Relaxed point defects in MgZn2Se3 (Imm2)

Each is one defect in a periodic cell, named by the atoms that it adds and removes. Nearby atoms may have rearranged, and its site needn't be the most stable one. Unless it was free, the lattice is the bulk crystal's, which may come from another functional.

One Se vacancy (Mg8Se23Zn16, charge +2), relaxed in r2SCAN:
47
Lattice="8.1304 0 -5.7698 -8.1304 0 -5.7698 0 12.2236 0" pbc="T T T"
Zn -0.002 8.167 -11.519
Se -0.001 6.105 -10.169
Se 0 10.108 -10.008
Mg -2.063 6.141 -8.673
Mg 2.061 6.138 -8.672
Zn -2.075 10.12 -8.671
Zn 2.074 10.12 -8.67
Zn -2.561 2.045 -8.335
Zn 2.557 2.042 -8.335
Se -2.024 12.197 -7.327
Se 2.029 12.195 -7.324
Se -6.066 4.012 -7.198
Se -2.034 4.043 -7.174
Se 2.03 4.04 -7.175
Se 6.055 4.014 -7.204
Se -6.122 8.217 -7.174
Se -2.025 8.205 -7.169
Se 2.019 8.205 -7.17
Se 6.118 8.218 -7.174
Zn -0.002 4.053 -5.751
Zn -4.072 8.173 -5.821
Zn -0.003 8.173 -5.764
Zn 4.067 8.17 -5.823
Mg -4.052 12.155 -5.752
Mg 0.002 12.221 -5.774
Zn -4.061 4.135 -5.74
Zn 4.053 4.137 -5.74
Mg 4.056 12.152 -5.748
Se -4.072 6.15 -4.438
Se -0.001 6.105 -4.442
Se 4.068 6.151 -4.434
Se -4.015 2.1 -4.348
Se -0.002 2.092 -4.315
Se 4.01 2.102 -4.349
Se -4.068 10.09 -4.297
Se -0.002 10.136 -4.292
Se 4.066 10.084 -4.296
Zn -1.986 2.059 -2.926
Zn 1.981 2.062 -2.925
Mg 2.038 6.148 -2.928
Mg -2.042 6.151 -2.931
Zn -2.046 10.144 -2.927
Zn 2.043 10.141 -2.928
Se -2.093 0.013 -1.58
Se 2.095 0.013 -1.583
Zn -0.009 4.519 -0.382
Mg 0.003 11.693 -0.385

One Se vacancy (Mg8Se23Zn16, charge -2), relaxed in r2SCAN:
47
Lattice="8.1304 0 -5.7698 -8.1304 0 -5.7698 0 12.2236 0" pbc="T T T"
Mg 0.274 0.315 -11.221
Zn -0.515 3.651 -10.92
Se -0.051 6.108 -10.198
Se 0.071 10.139 -10.084
Zn 1.659 1.613 -9.338
Zn -1.804 2.522 -9.173
Mg 1.977 6.042 -8.667
Mg -2.075 6.146 -8.675
Zn -1.939 10.256 -8.652
Zn 2.075 10.175 -8.642
Se -1.897 0.212 -7.54
Se 1.896 3.842 -7.38
Se 2.128 12.191 -7.303
Se 6.031 4.028 -7.178
Se -2.099 4.073 -7.177
Se -6.072 8.185 -7.188
Se 2.052 8.169 -7.183
Se 6.102 8.211 -7.177
Se -2.019 8.26 -7.172
Se -6.297 3.922 -6.979
Mg 0.045 0.04 -5.87
Mg -3.899 0.074 -5.917
Zn -0.01 4.039 -5.85
Zn 3.89 3.971 -5.939
Mg 4.129 0.023 -5.763
Zn -4.138 3.985 -5.776
Zn -8.111 8.16 -5.764
Zn 0.018 8.165 -5.758
Zn 4.063 8.125 -5.737
Zn -4.047 8.213 -5.736
Se 3.987 6.035 -4.437
Se -4.092 6.121 -4.436
Se 0.011 6.091 -4.424
Se -3.984 2.041 -4.298
Se 0.006 2.095 -4.301
Se 3.979 2.131 -4.308
Se 4.12 10.113 -4.284
Se -3.981 10.21 -4.293
Se 0.019 10.164 -4.306
Zn -2.012 2.056 -2.865
Mg -2.051 6.091 -2.906
Zn 2.066 10.176 -2.901
Zn 2.011 2.088 -2.837
Mg 1.998 5.97 -2.788
Zn -1.969 10.254 -2.807
Se 2.09 12.203 -1.544
Se -1.837 0.063 -1.376

One Se vacancy (Mg8Se23Zn16, charge +1, atomic moments summing to 0.4 μB), relaxed in r2SCAN:
47
Lattice="8.1304 0 -5.7698 -8.1304 0 -5.7698 0 12.2236 0" pbc="T T T"
Zn -0.004 8.157 -11.525
Se -0.002 6.113 -10.176
Se -0.004 10.096 -10.01
Mg -2.051 6.143 -8.678
Mg 2.049 6.139 -8.681
Zn -2.075 10.12 -8.664
Zn 2.07 10.123 -8.664
Zn -2.825 2.048 -8.125
Zn 2.799 2.043 -8.145
Se -1.995 12.171 -7.328
Se 2.003 12.169 -7.318
Se -6.04 4.008 -7.211
Se 6.044 4.005 -7.205
Se -1.987 4.08 -7.179
Se 1.992 4.076 -7.18
Se -6.116 8.209 -7.176
Se -2.045 8.202 -7.168
Se 2.023 8.199 -7.173
Se 6.102 8.212 -7.171
Mg 0 0.006 -5.758
Zn -4.017 4.115 -5.78
Zn 4.022 4.115 -5.777
Zn -4.082 8.163 -5.803
Zn -0.01 8.167 -5.784
Zn 4.059 8.167 -5.81
Mg -4.036 12.175 -5.793
Mg 4.049 12.172 -5.788
Zn 0.001 4.073 -5.741
Se -4.021 2.095 -4.377
Se 4.023 2.095 -4.379
Se -4.07 6.133 -4.438
Se -0.002 6.123 -4.424
Se 4.07 6.137 -4.441
Se 0.003 2.104 -4.295
Se -4.074 10.105 -4.307
Se -0.003 10.126 -4.295
Se 4.068 10.101 -4.304
Zn -2.02 2.061 -2.938
Zn 2.027 2.058 -2.936
Mg -2.04 6.132 -2.911
Mg 2.039 6.131 -2.918
Zn -2.049 10.131 -2.929
Zn 2.043 10.137 -2.928
Se -2.082 12.219 -1.602
Se 2.086 12.22 -1.594
Zn 0.004 4.665 -0.517
Mg 0.001 11.638 -0.414

One Se vacancy (Mg8Se23Zn16, charge -1, atomic moments summing to 0.5 μB), relaxed in r2SCAN:
47
Lattice="8.1304 0 -5.7698 -8.1304 0 -5.7698 0 12.2236 0" pbc="T T T"
Mg 0.183 0.328 -11.242
Zn -0.351 3.593 -10.978
Se -0.05 6.053 -10.207
Se 0.052 10.167 -10.098
Zn -1.749 2.353 -9.132
Zn 1.804 1.885 -9.044
Mg 1.997 6.071 -8.7
Mg -2.077 6.154 -8.685
Zn -1.972 10.249 -8.681
Zn 2.072 10.167 -8.678
Se -1.916 0.202 -7.542
Se 1.926 3.883 -7.352
Se 2.07 12.221 -7.356
Se -2.07 4.028 -7.248
Se -6.076 8.176 -7.173
Se 2.042 8.185 -7.201
Se 6.091 8.198 -7.167
Se -2.022 8.266 -7.189
Se 6.073 3.995 -7.133
Se -6.292 3.916 -6.993
Mg 0.015 0.031 -5.854
Mg -3.924 0.058 -5.915
Zn 3.942 3.985 -5.894
Mg 4.089 0.031 -5.794
Zn -4.118 3.998 -5.832
Zn -0.038 4.034 -5.848
Zn 0.012 8.168 -5.77
Zn 4.044 8.146 -5.74
Zn -4.034 8.199 -5.739
Se -4.059 6.095 -4.451
Se 0.001 6.084 -4.442
Se 3.979 6.051 -4.439
Se -4.013 2.062 -4.32
Se -0.006 2.095 -4.306
Se 4.018 2.118 -4.306
Se 4.071 10.138 -4.284
Se -3.981 10.203 -4.3
Se 0.014 10.16 -4.303
Zn -2.025 2.047 -2.853
Mg -2.034 6.071 -2.882
Zn 2.035 10.176 -2.862
Zn 2.019 2.082 -2.848
Mg 1.983 5.983 -2.802
Zn -1.974 10.224 -2.812
Se 2.045 0.009 -1.5
Se -1.878 0.048 -1.397
Zn 0.009 8.146 -0.006

One Mg vacancy (Mg7Se24Zn16, charge -2), relaxed in r2SCAN:
47
Lattice="8.1304 0 -5.7698 -8.1304 0 -5.7698 0 12.2236 0" pbc="T T T"
Zn -0.006 3.957 -11.489
Zn 0 8.259 -11.488
Se 0.001 6.109 -10.227
Se -0.003 1.981 -10.134
Se 0.001 10.237 -10.134
Zn -1.949 2.037 -8.72
Zn 1.941 2.037 -8.718
Mg -2.018 6.109 -8.674
Mg 2.02 6.109 -8.675
Zn -1.943 10.181 -8.719
Zn 1.948 10.182 -8.722
Se -2.05 12.222 -7.304
Se 2.055 12.22 -7.305
Se -6.106 4.003 -7.191
Se -2.038 4.009 -7.189
Se 2.033 4.01 -7.188
Se 6.1 4.004 -7.192
Se -6.102 8.213 -7.19
Se -2.034 8.209 -7.189
Se 2.036 8.21 -7.19
Se 6.103 8.214 -7.191
Mg -4.164 12.221 -5.852
Mg 4.168 12.222 -5.851
Zn -4.084 4.017 -5.782
Zn -0.003 4.03 -5.781
Zn 4.077 4.018 -5.78
Zn -4.079 8.201 -5.781
Zn 0.001 8.189 -5.781
Zn 4.079 8.2 -5.781
Mg 0.003 12.221 -5.794
Se -4.065 6.109 -4.443
Se 0.001 6.109 -4.437
Se 4.067 6.109 -4.442
Se -4.08 2.075 -4.294
Se -0.004 2.091 -4.3
Se 4.07 2.076 -4.291
Se -4.07 10.142 -4.292
Se 0.003 10.127 -4.3
Se 4.076 10.142 -4.293
Zn -2.055 1.948 -2.86
Zn 2.043 1.947 -2.855
Mg -2.034 6.11 -2.885
Mg 2.036 6.108 -2.884
Zn -2.045 10.27 -2.855
Zn 2.051 10.267 -2.857
Se -1.893 -0.001 -1.486
Se 1.898 12.218 -1.485

One Mg vacancy (Mg7Se24Zn16, charge -1, atomic moments summing to 0.6 μB), relaxed in r2SCAN:
47
Lattice="8.1304 0 -5.7698 -8.1304 0 -5.7698 0 12.2236 0" pbc="T T T"
Zn -0.01 3.975 -11.502
Zn 0.005 8.244 -11.506
Se 0.002 6.111 -10.228
Se -0.025 1.996 -10.118
Se 0.028 10.222 -10.12
Zn -1.97 2.047 -8.693
Zn 1.941 2.031 -8.709
Mg -2.022 6.11 -8.682
Mg 2.026 6.108 -8.682
Zn -1.946 10.193 -8.714
Zn 1.972 10.175 -8.692
Se 2.087 -0.001 -7.299
Se -2.087 12.222 -7.302
Se -6.108 3.995 -7.18
Se -2.041 4.018 -7.188
Se 2.024 4.006 -7.196
Se 6.087 4 -7.178
Se -6.089 8.214 -7.182
Se -2.024 8.215 -7.201
Se 2.038 8.201 -7.188
Se 6.103 8.221 -7.181
Mg 4.188 0.006 -5.814
Zn -4.073 4.031 -5.779
Zn 4.053 4.021 -5.777
Zn -0.006 4.052 -5.794
Zn -4.054 8.197 -5.781
Zn 0.003 8.164 -5.793
Zn 4.07 8.182 -5.779
Mg -4.178 12.213 -5.798
Mg 0.001 12.22 -5.816
Se -4.059 6.114 -4.444
Se 0 6.108 -4.427
Se 4.061 6.102 -4.44
Se -4.087 2.083 -4.286
Se -0.018 2.097 -4.323
Se 4.057 2.075 -4.271
Se -4.057 10.136 -4.272
Se 0.007 10.119 -4.322
Se 4.082 10.138 -4.29
Zn -2.047 1.987 -2.879
Zn 1.995 1.994 -2.882
Mg -2.037 6.11 -2.882
Mg 2.036 6.105 -2.883
Zn -2.007 10.239 -2.871
Zn 2.036 10.216 -2.887
Se -1.851 0.011 -1.511
Se 1.881 12.206 -1.528

One Zn vacancy (Mg8Se24Zn15, charge -2), relaxed in r2SCAN:
47
Lattice="8.1304 0 -5.7698 -8.1304 0 -5.7698 0 12.2236 0" pbc="T T T"
Se 0 6.107 -10.188
Se -0.001 2.1 -10.064
Se -0.001 10.126 -10.071
Zn -2.08 2.16 -8.653
Zn 2.075 2.156 -8.65
Mg -2.05 6.029 -8.627
Mg 2.051 6.028 -8.629
Zn -2.036 10.166 -8.641
Zn 2.033 10.164 -8.642
Se -2.025 0.014 -7.338
Se 2.025 0.012 -7.337
Se -6.099 4.018 -7.185
Se 6.1 4.017 -7.186
Se -6.096 8.193 -7.186
Se -2.023 8.2 -7.183
Se 2.019 8.199 -7.183
Se 6.091 8.194 -7.186
Se -1.974 4.007 -7.144
Se 1.977 4.007 -7.146
Zn -4.002 4.047 -5.867
Zn 4.003 4.047 -5.867
Mg -4.04 0.016 -5.785
Mg 4.041 0.017 -5.784
Mg 0 0.112 -5.752
Zn -4.05 8.149 -5.779
Zn 4.044 8.149 -5.778
Zn -0.002 8.117 -5.682
Se -0.001 6.067 -4.488
Se -4.07 6.104 -4.439
Se 4.072 6.104 -4.438
Se -4.043 2.095 -4.308
Se 4.038 2.096 -4.308
Se -0.002 2.179 -4.334
Se -4.059 10.129 -4.294
Se 4.056 10.13 -4.293
Se -0.002 10.175 -4.308
Mg -1.965 6.095 -2.965
Mg 1.965 6.095 -2.966
Zn -1.944 2.055 -2.945
Zn 1.938 2.057 -2.943
Zn -2.015 10.172 -2.881
Zn 2.01 10.173 -2.882
Se -2.041 0 -1.531
Se 2.041 0 -1.531
Mg 0 0.021 -0.005
Zn 0 4.05 -0.025
Zn -0.003 8.145 -0.006

One Zn vacancy (Mg8Se24Zn15, charge -1, atomic moments summing to 0.6 μB), relaxed in r2SCAN:
47
Lattice="8.1304 0 -5.7698 -8.1304 0 -5.7698 0 12.2236 0" pbc="T T T"
Se -0.004 6.11 -10.178
Se -0.003 10.127 -10.075
Se -0.007 2.107 -10.047
Zn -2.041 10.16 -8.658
Zn 2.035 10.16 -8.663
Zn -2.051 2.125 -8.611
Zn 2.032 2.114 -8.622
Mg -2.03 6.045 -8.599
Mg 2.023 6.059 -8.608
Se -2.039 12.221 -7.329
Se 2.041 12.221 -7.33
Se -6.109 8.188 -7.2
Se -2.04 8.208 -7.178
Se 2.031 8.213 -7.179
Se 6.1 8.189 -7.202
Se -2 3.997 -7.097
Se 2.031 3.998 -7.11
Mg -4.063 0.023 -5.78
Mg 0.001 0.038 -5.796
Mg 4.067 0.019 -5.785
Zn -4.048 4.064 -5.843
Zn 4.063 4.056 -5.819
Zn 4.065 8.149 -5.78
Zn -4.077 8.151 -5.781
Zn -0.006 8.148 -5.736
Se 0.006 6.084 -4.53
Se 0 2.114 -4.354
Se -4.099 6.105 -4.426
Se 4.098 6.106 -4.423
Se -4.08 2.118 -4.291
Se 4.077 2.104 -4.292
Se -4.063 10.13 -4.304
Se 4.061 10.13 -4.304
Se -0.001 10.155 -4.3
Zn -1.99 2.083 -2.958
Zn 1.98 2.074 -2.959
Mg -1.983 6.097 -2.987
Mg 1.985 6.093 -2.979
Zn -2.027 10.17 -2.888
Zn 2.024 10.17 -2.886
Se -2.027 0.021 -1.562
Se 2.03 0.018 -1.556
Se -2.013 4.023 -1.429
Se 2.012 4.019 -1.428
Mg 0 0.023 -0.007
Zn 0.001 4.059 -0.003
Zn -0.007 8.149 -0.008

One interstitial Se atom (Mg8Se25Zn16, charge -2), loosely relaxed in r2SCAN:
49
Lattice="8.1304 0 -5.7698 -8.1304 0 -5.7698 0 12.2236 0" pbc="T T T"
Mg 0.127 0.215 -11.41
Se -0.937 10.192 -10.558
Se -0.19 2.496 -10.246
Se -0.104 6.252 -10.241
Se 0.973 12.125 -8.99
Zn -1.973 2.18 -8.662
Mg -2.105 6.105 -8.688
Mg 1.935 6.051 -8.71
Zn -2.155 10.114 -8.485
Zn 2.447 1.625 -8.253
Zn 2.446 10.432 -8.225
Se -2.087 0.047 -7.289
Se 2.045 3.915 -7.25
Se 1.968 8.192 -7.244
Se -2.066 4.079 -7.11
Se -2.095 8.134 -7.094
Se 2.866 12.114 -6.486
Mg 0.304 12.195 -6.252
Zn 7.81 8.189 -5.909
Mg -4.11 0.016 -5.756
Zn 4.067 3.937 -5.818
Zn -4.188 4.017 -5.826
Zn 0.049 4.025 -5.819
Zn 3.981 8.133 -5.799
Zn -4.215 8.213 -5.79
Zn -0.007 8.174 -5.769
Mg 5.006 11.826 -5.282
Se 0.082 2.009 -4.485
Se 4.029 6.032 -4.49
Se -4.233 6.105 -4.542
Se 0.014 6.097 -4.469
Se -0.033 10.209 -4.453
Se -4.045 2.106 -4.301
Se -4.048 10.138 -4.302
Se 4.172 2.071 -4.248
Se 3.897 9.823 -4.03
Zn -1.928 2.067 -3.075
Mg -2.146 6.118 -3.127
Zn 2.061 2.028 -3.015
Zn -1.988 10.265 -2.972
Mg 2.025 6.164 -2.905
Zn 1.829 10.199 -2.885
Se -1.767 0.108 -1.692
Se 2.039 0.035 -1.569
Se -2.144 4.083 -1.632
Se -2.247 8.164 -1.648
Se 1.955 4.026 -1.509
Se 1.832 8.236 -1.372
Zn -0.191 4.285 -0.2

One interstitial Se atom (Mg8Se25Zn16, charge -1, atomic moments summing to 0.7 μB), loosely relaxed in r2SCAN:
49
Lattice="8.1304 0 -5.7698 -8.1304 0 -5.7698 0 12.2236 0" pbc="T T T"
Se -0.952 10.187 -10.585
Se -0.047 6.22 -10.212
Se -0.073 2.396 -10.116
Se 0.883 11.703 -9.123
Mg -2.069 6.11 -8.679
Mg 1.994 6.082 -8.681
Zn 2.026 1.779 -8.625
Zn -1.994 2.164 -8.612
Zn -2.237 10.157 -8.521
Zn 2.55 10.312 -8.232
Se -2.086 0.05 -7.277
Se 2.028 3.95 -7.241
Se 2.031 8.178 -7.178
Se -2.045 4.084 -7.111
Se -6.2 8.245 -7.138
Se -2.062 8.173 -7.14
Se 2.653 0.102 -6.752
Mg 0.201 12.188 -6.089
Zn 7.953 8.16 -5.879
Zn -4.158 4.021 -5.835
Zn 4.052 3.96 -5.832
Zn 0.053 4.058 -5.793
Zn 4.049 8.106 -5.76
Zn -4.123 8.178 -5.771
Zn 0 8.18 -5.771
Mg -4.111 0.005 -5.735
Mg -8.022 0.2 -5.748
Mg 4.767 12.018 -5.418
Se 4.052 6.032 -4.457
Se -4.164 6.088 -4.507
Se 0.016 6.12 -4.451
Se 0.029 2.047 -4.429
Se -0.021 10.185 -4.406
Se -4.111 2.112 -4.312
Se -3.966 10.117 -4.294
Se 4.168 2.093 -4.249
Se 3.88 9.959 -4.157
Zn 2.038 2.037 -3.009
Zn -2.007 2.102 -3.04
Mg -2.101 6.089 -3.047
Mg 2.033 6.163 -2.899
Zn -1.954 10.231 -2.921
Zn 1.858 10.192 -2.88
Se -1.836 0.117 -1.685
Se 2.06 0.032 -1.587
Se -2.159 8.153 -1.572
Se 1.978 4.022 -1.497
Se -2.079 4.055 -1.522
Zn -0.08 4.222 -0.108

One interstitial Mg atom (Mg9Se24Zn16, charge +2), loosely relaxed in r2SCAN:
49
Lattice="8.1304 0 -5.7698 -8.1304 0 -5.7698 0 12.2236 0" pbc="T T T"
Se 0.003 6.112 -10.193
Se -0.001 2.074 -10.099
Se 0.003 10.149 -10.101
Mg 0.002 -0.001 -8.717
Zn -2.143 2.182 -8.663
Zn 2.139 2.183 -8.665
Mg -2.046 6.11 -8.681
Mg 2.052 6.111 -8.681
Zn -2.137 10.038 -8.668
Zn 2.145 10.041 -8.664
Se 2.024 0 -7.292
Se -2.02 12.222 -7.293
Se -6.085 4.024 -7.178
Se -2.027 4.044 -7.161
Se 2.03 4.044 -7.161
Se 6.087 4.025 -7.178
Se -6.086 8.199 -7.178
Se -2.027 8.178 -7.163
Se 2.029 8.178 -7.162
Se 6.087 8.198 -7.179
Zn -4.069 4.087 -5.784
Zn 0.001 4.077 -5.77
Zn 4.07 4.087 -5.783
Zn -4.069 8.136 -5.784
Zn 0 8.146 -5.771
Zn 4.07 8.135 -5.785
Mg -4.122 0 -5.731
Mg 4.127 0 -5.731
Mg 0.002 0.001 -5.565
Se -4.06 6.112 -4.436
Se 0.004 6.112 -4.433
Se 4.066 6.112 -4.435
Se -4.043 2.112 -4.319
Se -0.002 2.147 -4.259
Se 4.041 2.112 -4.32
Se -4.039 10.111 -4.32
Se 0.004 10.076 -4.26
Se 4.045 10.11 -4.321
Zn -2.037 2.096 -2.894
Zn 2.034 2.096 -2.896
Mg -2.029 6.111 -2.918
Mg 2.036 6.112 -2.917
Zn -2.031 10.127 -2.896
Zn 2.039 10.128 -2.896
Se -2.098 -0.001 -1.618
Se 2.103 0 -1.618
Mg 0.003 0.003 -0.272
Zn 0 4.175 -0.117
Zn 0.001 8.05 -0.117

Se in place of one Mg atom (Mg7Se25Zn16, charge -2), loosely relaxed in r2SCAN:
48
Lattice="8.1304 0 -5.7698 -8.1304 0 -5.7698 0 12.2236 0" pbc="T T T"
Se -0.004 6.639 -10.453
Se -0.012 10.384 -10.047
Se -0.004 1.426 -9.761
Se -0.002 3.805 -9.843
Mg -1.855 5.785 -8.844
Mg 1.844 5.785 -8.842
Zn -1.964 9.97 -8.673
Zn 1.946 9.965 -8.684
Zn -2.061 1.756 -8.448
Zn 2.048 1.751 -8.447
Se -2.027 7.948 -7.26
Se 2.012 7.949 -7.264
Se -2.112 3.845 -7.088
Se 2.085 3.842 -7.083
Se -2.155 11.936 -7.139
Se 2.147 11.93 -7.143
Zn -4.083 8.1 -5.879
Zn -0.008 8.065 -5.851
Zn 4.067 8.104 -5.882
Zn -0.018 3.938 -5.773
Mg -4.306 12.115 -5.795
Mg -0.003 12.085 -5.784
Mg 4.294 12.114 -5.794
Zn -4.167 3.942 -5.742
Zn 4.136 3.945 -5.737
Se -4.165 6.045 -4.492
Se -0.007 6.026 -4.452
Se 4.153 6.05 -4.492
Se -4.172 1.974 -4.268
Se -0.01 1.983 -4.336
Se 4.155 1.975 -4.266
Se -4.137 10.013 -4.332
Se -0.004 9.993 -4.34
Se 4.129 10.012 -4.331
Mg -2.108 6.143 -3.003
Mg 2.095 6.149 -3.003
Zn -2.095 10.264 -2.972
Zn 2.087 10.26 -2.972
Zn -2.069 1.904 -2.939
Zn 2.05 1.903 -2.941
Se -2.107 4.024 -1.587
Se 2.084 4.025 -1.596
Se -1.875 12.191 -1.563
Se 1.866 12.189 -1.565
Se -2.062 8.253 -1.538
Se 2.043 8.255 -1.532
Zn -0.01 4.604 -0.504
Zn -0.015 8.68 -0.191

Se in place of one Mg atom (Mg7Se25Zn16, charge -4), loosely relaxed in r2SCAN:
48
Lattice="8.1304 0 -5.7698 -8.1304 0 -5.7698 0 12.2236 0" pbc="T T T"
Se 1.082 1.08 -10.717
Se 0.079 6.459 -10.437
Se -0.105 10.285 -10.035
Se -0.597 3.59 -9.388
Mg -1.838 5.796 -8.866
Zn 1.976 1.962 -8.721
Mg 1.836 6.038 -8.732
Zn 1.893 10.117 -8.703
Zn -2.033 10.106 -8.626
Zn -2.157 2.096 -8.431
Se -2.099 8.022 -7.278
Se -6.026 3.919 -7.24
Se 2.079 3.958 -7.171
Se 1.999 8.122 -7.206
Se 2.045 12.128 -7.234
Se -2.254 12.192 -7.219
Se -2.281 4.112 -6.832
Zn 4.122 8.046 -5.917
Zn -0.086 8.082 -5.881
Mg 4.215 12.148 -5.899
Mg -0.092 12.181 -5.857
Zn -7.916 3.175 -5.806
Zn -0.047 4.015 -5.825
Zn 4.174 3.962 -5.849
Zn -4.109 8.165 -5.836
Mg -4.685 0.163 -5.732
Zn -4.231 4.028 -5.484
Se 4.114 6.031 -4.489
Se 4.174 10 -4.471
Se 4.145 2.008 -4.387
Se 0.064 2.058 -4.379
Se 0.044 6.071 -4.436
Se -0.099 10.031 -4.449
Se -4.189 10.151 -4.376
Se -4.13 6.184 -4.308
Se -3.897 2.066 -4.124
Zn 2.094 10.058 -3.239
Zn 2.135 1.921 -3.022
Zn -2.142 10.249 -2.985
Zn -1.882 1.931 -2.85
Mg -1.991 6.013 -2.894
Mg 2.093 6.053 -2.894
Se 1.991 12.022 -1.991
Se -2.017 8.206 -1.567
Se 2.045 8.23 -1.556
Se -1.851 12.134 -1.544
Se -1.872 3.927 -1.415
Zn -0.003 8.489 -0.048

Se in place of one Mg atom (Mg7Se25Zn16, charge -1, atomic moments summing to 0.7 μB), relaxed in r2SCAN:
48
Lattice="8.1304 0 -5.7698 -8.1304 0 -5.7698 0 12.2236 0" pbc="T T T"
Se -0.013 6.536 -10.404
Se -0.011 10.256 -10.045
Se -0.02 1.41 -9.922
Se 0.04 3.782 -9.742
Mg -1.938 5.859 -8.768
Mg 1.934 5.87 -8.77
Zn -2.006 9.987 -8.682
Zn 1.988 9.992 -8.681
Zn -2.098 1.784 -8.522
Zn 2.086 1.797 -8.527
Se -2.043 7.998 -7.236
Se 2.017 8.002 -7.234
Se -2.125 11.978 -7.197
Se 2.101 11.99 -7.206
Se -2.104 3.847 -7.106
Se 2.083 3.856 -7.095
Zn 4.068 8.116 -5.852
Zn -0.017 3.941 -5.768
Zn -4.094 8.116 -5.85
Zn -0.015 8.08 -5.832
Mg -4.273 12.124 -5.829
Mg -0.012 12.098 -5.784
Mg 4.246 12.122 -5.824
Zn -4.14 3.948 -5.733
Zn 4.124 3.952 -5.728
Se -4.141 6.048 -4.489
Se -0.008 6.028 -4.461
Se 4.135 6.051 -4.489
Se -4.131 1.975 -4.285
Se -0.009 1.988 -4.335
Se 4.117 1.975 -4.286
Se -4.122 10.04 -4.337
Se -0.008 10.011 -4.338
Se 4.102 10.038 -4.335
Mg -2.09 6.119 -2.993
Mg 2.081 6.13 -3.002
Zn -2.083 10.258 -2.968
Zn 2.065 10.252 -2.963
Zn -2.042 1.88 -2.926
Zn 2.032 1.879 -2.933
Se 2.093 4.002 -1.572
Se -2.089 3.995 -1.549
Se -2.073 8.234 -1.533
Se 2.044 8.232 -1.525
Se -1.882 12.174 -1.536
Se 1.858 12.176 -1.544
Zn 0.011 4.515 -0.497
Zn -0.019 8.597 -0.241

Se in place of one Mg atom (Mg7Se25Zn16, charge -3, atomic moments summing to 0.7 μB), loosely relaxed in r2SCAN:
48
Lattice="8.1304 0 -5.7698 -8.1304 0 -5.7698 0 12.2236 0" pbc="T T T"
Zn -0.001 8.324 -11.52
Se 0.109 6.248 -10.38
Se -0.067 10.212 -10.076
Se -0.38 3.226 -9.3
Zn 1.814 1.942 -8.863
Mg -1.809 5.83 -8.778
Mg 1.942 6.076 -8.67
Zn -2.009 10.089 -8.677
Zn 1.903 10.115 -8.704
Zn -2.237 2.032 -8.435
Se -2.061 8.051 -7.264
Se 1.988 12.193 -7.327
Se 2.031 8.162 -7.173
Se -2.21 12.144 -7.228
Se 2.117 3.989 -7.138
Se -2.224 4.077 -6.9
Zn -0.056 8.114 -5.855
Zn 4.14 8.085 -5.862
Mg 4.148 12.18 -5.931
Mg -4.454 0.101 -5.775
Zn 0.012 4.022 -5.814
Zn 4.145 4.011 -5.791
Zn -4.077 8.166 -5.829
Mg -0.072 12.198 -5.835
Zn -4.221 4.084 -5.578
Se -7.283 1.106 -5.253
Se 4.103 2.021 -4.364
Se 0.05 6.085 -4.442
Se 4.177 6.064 -4.443
Se -4.164 10.139 -4.357
Se -0.072 10.06 -4.406
Se 4.132 10.06 -4.434
Se 0.011 2.067 -4.345
Se -4.082 6.182 -4.33
Se -4.038 2.102 -4.195
Zn 2.07 10.055 -3.135
Zn 2.084 1.969 -2.985
Zn -2.125 10.236 -2.956
Zn -2.006 1.926 -2.884
Mg -1.971 6.041 -2.885
Mg 2.114 6.098 -2.931
Se 2.022 12.071 -1.879
Se -1.912 12.154 -1.561
Se 2.1 3.986 -1.504
Se -2.004 8.199 -1.517
Se 2.043 8.208 -1.497
Se -1.94 3.927 -1.424
Zn 0.117 3.358 -0.145

Mg in place of one Se atom (Mg9Se23Zn16, charge +2), loosely relaxed in r2SCAN:
48
Lattice="8.1304 0 -5.7698 -8.1304 0 -5.7698 0 12.2236 0" pbc="T T T"
Mg 0 0.175 -11.499
Se 0 5.979 -10.255
Se 0.006 10.19 -10.118
Mg 0.005 3.502 -9.008
Mg -2.075 6.213 -8.764
Mg 2.078 6.215 -8.767
Zn -2.029 10.115 -8.75
Zn 2.045 10.115 -8.753
Zn 2.546 1.947 -8.501
Zn -2.49 1.954 -8.545
Se -2.012 12.178 -7.381
Se 2.023 12.169 -7.367
Se -1.999 4.005 -7.294
Se 1.996 4.006 -7.296
Se -6.099 8.17 -7.179
Se -2.026 8.217 -7.212
Se 2.024 8.217 -7.214
Se 6.096 8.177 -7.177
Zn -4.17 4.067 -5.778
Zn 4.167 4.061 -5.775
Zn -4.052 8.166 -5.817
Zn -0.001 8.169 -5.82
Zn 4.047 8.158 -5.816
Mg -4.065 12.104 -5.842
Mg 4.07 12.091 -5.825
Mg 0 12.183 -5.796
Zn -0.006 4.022 -5.718
Se -4.01 6.092 -4.488
Se 0.004 6.097 -4.492
Se 4.01 6.085 -4.484
Se -3.948 2.044 -4.427
Se 3.951 2.038 -4.422
Se 0.001 2.049 -4.334
Se -4.022 10.088 -4.294
Se 0.001 10.103 -4.313
Se 4.03 10.073 -4.285
Zn -1.99 2 -2.914
Zn 1.993 2.002 -2.911
Mg -1.996 6.106 -2.919
Mg 1.997 6.09 -2.911
Zn -1.991 10.14 -2.88
Zn 1.993 10.134 -2.88
Se -2.031 3.969 -1.47
Se 2.013 3.958 -1.45
Se -2.003 12.219 -1.531
Se 2 12.218 -1.535
Zn -0.024 3.691 -0.078
Zn -0.001 8.222 -0.058
